Relaxed structures from a DFT study of HNMe2 adsorbed on θ-TaN(0001), with a full layer of NH in the places of the next N

They can include metastable forms and reference structures, such as a clean host or a free molecule. Learned potentials proposed many of the starting structures, and made any amorphous part.

A slab (C2H19N49Ta48), relaxed in r2SCAN+rVV10 with the first 36 atoms held:
118
Lattice="10.1499 0 0 -5.0749 8.79 0 0 0 32" pbc="T T F"
Ta 0 0 5
Ta 5.075 0 5
Ta 2.537 1.465 5
Ta 7.612 1.465 5
Ta 0 2.93 5
Ta 5.075 2.93 5
Ta -2.537 4.395 5
Ta 2.537 4.395 5
Ta 0 5.86 5
Ta 5.075 5.86 5
Ta -2.537 7.325 5
Ta 2.537 7.325 5
N 3.383 0 6.44
N 8.458 0 6.44
N 0.846 1.465 6.44
N 5.921 1.465 6.44
N -1.692 2.93 6.44
N 3.383 2.93 6.44
N 0.846 4.395 6.44
N 5.921 4.395 6.44
N -1.692 5.86 6.44
N 3.383 5.86 6.44
N -4.229 7.325 6.44
N 0.846 7.325 6.44
Ta 0 0 7.88
Ta 5.075 0 7.88
Ta 2.537 1.465 7.88
Ta 7.612 1.465 7.88
Ta 0 2.93 7.88
Ta 5.075 2.93 7.88
Ta -2.537 4.395 7.88
Ta 2.537 4.395 7.88
Ta 0 5.86 7.88
Ta 5.075 5.86 7.88
Ta -2.537 7.325 7.88
Ta 2.537 7.325 7.88
N 3.383 -0.001 9.313
N 8.458 -0.001 9.313
N 0.845 1.465 9.313
N 5.92 1.464 9.313
N -1.692 2.93 9.313
N 3.383 2.929 9.313
N 0.846 4.394 9.313
N 5.921 4.395 9.313
N -1.692 5.859 9.313
N 3.383 5.859 9.313
N -4.23 7.325 9.313
N 0.846 7.324 9.313
Ta 10.148 -0.001 10.77
Ta 2.536 1.464 10.77
Ta 7.611 1.464 10.77
Ta -0.001 2.929 10.77
Ta 5.075 2.929 10.77
Ta 2.537 4.393 10.77
Ta 7.611 4.394 10.773
Ta -0.001 5.858 10.769
Ta 5.075 5.859 10.77
Ta -2.539 7.323 10.769
Ta 2.537 7.323 10.77
Ta -0.001 8.788 10.769
N 0.845 1.465 12.175
N 5.919 1.462 12.173
N 3.383 2.928 12.174
N 8.457 2.93 12.178
N 0.847 4.394 12.174
N 5.921 4.394 12.178
N -1.692 5.859 12.177
N 3.384 5.859 12.175
N 0.845 7.323 12.174
N 5.919 7.326 12.174
N -1.693 8.789 12.174
N 3.382 8.789 12.174
Ta 10.145 0.002 13.638
Ta 2.536 1.463 13.638
Ta 7.608 1.464 13.634
Ta -0.001 2.932 13.638
Ta 5.076 2.925 13.633
Ta 2.542 4.392 13.638
Ta 0 5.854 13.634
Ta 5.076 5.861 13.637
Ta -2.542 7.322 13.634
Ta 2.537 7.323 13.638
Ta -0.003 8.785 13.637
Ta -2.538 4.395 13.654
N 3.383 0 14.87
N 8.458 0.002 14.871
N 0.846 1.466 14.873
N 5.919 1.463 14.869
N 3.385 2.931 14.871
N 8.461 2.921 14.876
N 0.851 4.398 14.87
N 5.91 4.393 14.876
N -1.683 5.876 14.871
N 3.384 5.86 14.873
N -4.229 7.331 14.87
N 0.846 7.325 14.87
H 8.459 0.001 15.883
H 0.857 1.465 15.885
H 5.918 1.463 15.881
H 8.502 2.82 15.881
H 3.384 2.932 15.883
H 0.854 4.421 15.882
H 5.799 4.378 15.88
H 3.378 5.868 15.885
H -1.635 5.959 15.88
H -4.21 7.346 15.882
H 0.842 7.328 15.882
H -1.687 8.788 15.882
H -2.504 4.477 16.733
N -2.391 4.675 17.724
H -0.662 3.504 17.814
H 5.881 5.59 17.807
H 8.026 2.634 18.342
C -1.613 3.614 18.338
H 5.856 3.889 18.339
C 6.45 4.821 18.335
H -1.395 3.873 19.378
H 6.563 5.142 19.374

A slab (C2H19N49Ta48), relaxed in rev-vdW-DF2 with the first 36 atoms held:
118
Lattice="10.1844 0 0 -5.0922 8.8199 0 0 0 32.1088" pbc="T T F"
Ta 0 0 5.017
Ta 5.092 0 5.017
Ta 2.546 1.47 5.017
Ta 7.638 1.47 5.017
Ta 0 2.94 5.017
Ta 5.092 2.94 5.017
Ta -2.546 4.41 5.017
Ta 2.546 4.41 5.017
Ta 0 5.88 5.017
Ta 5.092 5.88 5.017
Ta -2.546 7.35 5.017
Ta 2.546 7.35 5.017
N 3.394 0 6.462
N 8.487 0 6.462
N 0.849 1.47 6.462
N 5.941 1.47 6.462
N -1.698 2.94 6.462
N 3.395 2.94 6.462
N 0.849 4.41 6.462
N 5.941 4.41 6.462
N -1.698 5.88 6.462
N 3.394 5.88 6.462
N -4.243 7.35 6.462
N 0.849 7.35 6.462
Ta 0 0 7.907
Ta 5.092 0 7.907
Ta 2.546 1.47 7.907
Ta 7.638 1.47 7.907
Ta 0 2.94 7.907
Ta 5.092 2.94 7.907
Ta -2.546 4.41 7.907
Ta 2.546 4.41 7.907
Ta 0 5.88 7.907
Ta 5.092 5.88 7.907
Ta -2.546 7.35 7.907
Ta 2.546 7.35 7.907
N 3.394 0 9.344
N 8.487 0 9.344
N 0.848 1.47 9.345
N 5.941 1.47 9.344
N -1.698 2.941 9.345
N 3.395 2.94 9.344
N 0.849 4.41 9.345
N 5.942 4.41 9.345
N -1.698 5.879 9.345
N 3.395 5.88 9.345
N -4.244 7.35 9.345
N 0.849 7.349 9.344
Ta 10.183 0 10.806
Ta 2.545 1.469 10.806
Ta 7.637 1.47 10.806
Ta -0.001 2.94 10.807
Ta 5.092 2.939 10.806
Ta -2.546 4.409 10.81
Ta 2.546 4.409 10.806
Ta -0.001 5.878 10.806
Ta 5.093 5.879 10.807
Ta -2.547 7.348 10.806
Ta 2.546 7.349 10.806
Ta -0.001 8.818 10.806
N 3.394 0 12.214
N 8.486 0 12.214
N 0.848 1.471 12.215
N 5.94 1.468 12.213
N -1.699 2.941 12.219
N 3.395 2.939 12.214
N 0.851 4.409 12.215
N 5.942 4.41 12.219
N -1.697 5.88 12.218
N 3.396 5.88 12.215
N 0.849 7.35 12.214
N -4.245 7.352 12.215
Ta 10.181 0.002 13.682
Ta 2.544 1.469 13.682
Ta 7.634 1.469 13.677
Ta -0.001 2.942 13.684
Ta 5.093 2.936 13.677
Ta -2.546 4.41 13.7
Ta 2.55 4.408 13.682
Ta 0.002 5.877 13.678
Ta 5.095 5.88 13.684
Ta 2.546 7.348 13.682
Ta -2.55 7.35 13.678
Ta -0.002 8.816 13.682
N 3.395 0.001 14.922
N 8.486 0.002 14.921
N 0.848 1.471 14.924
N 5.94 1.469 14.919
N 3.397 2.94 14.921
N 8.489 2.93 14.928
N 0.854 4.413 14.92
N 5.931 4.407 14.928
N -1.688 5.895 14.922
N 3.396 5.881 14.924
N -4.244 7.356 14.92
N 0.849 7.351 14.922
H 3.399 0.011 15.944
H 8.485 0.006 15.942
H 0.857 1.47 15.945
H 5.949 1.483 15.94
H 8.5 2.83 15.944
H 3.401 2.942 15.942
H 0.863 4.426 15.941
H 5.84 4.366 15.944
H 3.39 5.887 15.945
H -1.631 5.995 15.935
H -4.236 7.371 15.941
H 0.856 7.36 15.944
H -2.508 4.472 16.829
H -0.565 3.649 17.875
N -2.466 4.546 17.851
H 5.99 5.742 17.875
H -0.501 5.438 17.97
H -2.677 6.693 17.97
C -1.076 4.534 18.282
C -3.172 5.743 18.282
H -1.028 4.478 19.381
H -3.244 5.756 19.381

A slab (C2H19N49Ta48), relaxed in vdW-DF2 with the first 36 atoms held:
118
Lattice="10.427 0 0 -5.2135 9.03 0 0 0 32.8736" pbc="T T F"
Ta 0 0 5.137
Ta 5.214 0 5.137
Ta 2.606 1.505 5.137
Ta 7.82 1.505 5.137
Ta 0 3.01 5.137
Ta 5.214 3.01 5.137
Ta -2.606 4.515 5.137
Ta 2.606 4.515 5.137
Ta 0 6.02 5.137
Ta 5.213 6.02 5.137
Ta -2.606 7.525 5.137
Ta 2.606 7.525 5.137
N 3.475 0 6.616
N 8.689 0 6.616
N 0.869 1.505 6.616
N 6.083 1.505 6.616
N -1.738 3.01 6.616
N 3.475 3.01 6.616
N 0.869 4.515 6.616
N 6.083 4.515 6.616
N -1.738 6.02 6.616
N 3.475 6.02 6.616
N -4.345 7.525 6.616
N 0.869 7.525 6.616
Ta 0 0 8.095
Ta 5.214 0 8.095
Ta 2.606 1.505 8.095
Ta 7.82 1.505 8.095
Ta 0 3.01 8.095
Ta 5.214 3.01 8.095
Ta -2.606 4.515 8.095
Ta 2.606 4.515 8.095
Ta 0 6.02 8.095
Ta 5.213 6.02 8.095
Ta -2.606 7.525 8.095
Ta 2.606 7.525 8.095
N 3.475 0 9.566
N 8.689 0 9.566
N 0.868 1.505 9.566
N 6.082 1.504 9.566
N -1.738 3.01 9.566
N 3.475 3.01 9.566
N 0.869 4.514 9.566
N 6.083 4.515 9.566
N -1.738 6.019 9.566
N 3.476 6.019 9.566
N -4.345 7.525 9.566
N 0.869 7.525 9.566
Ta 10.426 0 11.065
Ta 2.606 1.504 11.065
Ta 7.819 1.504 11.065
Ta -0.001 3.01 11.065
Ta 5.213 3.009 11.064
Ta -2.607 4.514 11.067
Ta 2.607 4.514 11.065
Ta -0.001 6.019 11.064
Ta 5.214 6.019 11.065
Ta -2.608 7.524 11.064
Ta 2.606 7.524 11.065
Ta -0.001 9.029 11.064
N 3.475 0 12.505
N 8.688 -0.001 12.506
N 0.868 1.505 12.506
N 6.081 1.503 12.505
N 3.475 3.009 12.506
N 8.688 3.01 12.509
N 0.87 4.514 12.506
N 6.083 4.514 12.509
N -1.738 6.02 12.508
N 3.476 6.019 12.506
N 0.869 7.524 12.506
N 6.081 7.526 12.506
Ta 10.424 0.002 14.01
Ta 2.605 1.504 14.011
Ta 7.817 1.504 14.007
Ta -0.001 3.012 14.011
Ta 5.214 3.007 14.007
Ta -2.607 4.515 14.022
Ta 2.609 4.513 14.01
Ta 0.001 6.016 14.006
Ta 5.215 6.02 14.011
Ta -2.611 7.524 14.006
Ta 2.607 7.523 14.011
Ta -0.002 9.027 14.011
N 3.476 0 15.26
N 8.689 0.002 15.259
N 0.869 1.506 15.261
N 6.082 1.504 15.258
N 3.477 3.01 15.259
N 8.691 3.003 15.266
N 0.873 4.517 15.259
N 6.075 4.513 15.266
N -1.731 6.033 15.257
N 3.477 6.021 15.261
N -4.345 7.53 15.259
N 0.869 7.525 15.26
H 3.478 0.006 16.277
H 8.688 0.005 16.276
H 0.874 1.505 16.279
H 6.086 1.512 16.275
H 8.705 2.934 16.28
H 3.481 3.011 16.276
H 0.881 4.526 16.276
H 6.007 4.49 16.28
H 3.473 6.025 16.279
H -1.692 6.101 16.268
H -4.341 7.541 16.276
H 0.873 7.53 16.277
H -2.578 4.574 17.388
H -0.516 5.643 18.315
H -2.724 6.894 18.309
H -0.572 3.864 18.388
N -2.486 4.741 18.387
H 6.204 5.934 18.378
C -1.056 4.777 18.741
C -3.192 5.988 18.735
H -0.952 4.821 19.828
H -3.212 6.102 19.822
